Crystal record: Ta3Cr3Ge2 (R32)

This crystal was modelled from V3Cr3Ge2 (R32; itself a constructed crystal) by replacing V by Ta.

The geometry is from r2SCAN (VASP, 500 eV cutoff) under symmetry constraints. Single-point runs followed with LDA (VASP). Values from the machine-learned potential PET-OMat-S follow a separate relaxation.

Computing times, on virtual CPUs of a shared AMD EPYC server
Method | k-points | One run
r2SCAN (VASP) | 9×9×9 | not given
r2SCAN (GPAW) | 9×9×9 | 5.1 min on 8 CPUs
LDA (VASP) | 9×9×9 | not given
r2SCAN-L (VASP) | 9×9×9 | not given
TPSS (VASP) | 9×9×9 | not given
PET-OMat-S | n/a | under 1 s on 1 CPU
PBEsol+DMFT (w2dynamics) | 8×8×8 | not given
One run is the wall time to compute the 8-atom cell from scratch, at fixed geometry with those k-points, plus any analysis of its bands, orbitals and charges, which differs between methods. DMFT's k-points and times are for primitive cells, which can have fewer atoms, and one run covers its bands and all the iterations of its loop.

The properties listed below are for a state with no moment on Cr. The density of states is a broadened average over interpolated bands, and can be 20% or more from the value at the Fermi level itself.

data_Ta3Cr3Ge2
_symmetry_space_group_name_H-M 'R32'
_symmetry_Int_Tables_number 155
_cell_length_a 6.879
_cell_length_b 6.879
_cell_length_c 8.458
_cell_angle_alpha 90
_cell_angle_beta 90
_cell_angle_gamma 120
loop_
_atom_site_label
_atom_site_fract_x
_atom_site_fract_y
_atom_site_fract_z
Ta1 0 0.7503 0
Cr1 0 0.2527 0.5
Ge1 0 0 0.2578

Method | Formation energy (eV/atom) | Volume per atom (Å³) | Bulk modulus (GPa) | Density of states at E_F (states/eV per atom)
r2SCAN | −0.033 | 14.44 | n/a | 0.48
PET-OMat-S | −0.074 | 14.75 | 178 | n/a
LDA | n/a | n/a | n/a | 0.54

It has no band gap in r2SCAN, and the states at the Fermi level are mainly Cr d. Dynamical mean-field theory (PBEsol+DMFT in w2dynamics; U = 4.5 eV and J = 0.7 eV on Cr d) describes the paramagnet at 600 K. Such results depend on U and J. The paramagnet is a Fermi liquid. It has a mass enhancement of 1.3 and no large unscreened d moment.

At 0 K, PET-OMat-S finds no imaginary vibration in a supercell of 64 atoms.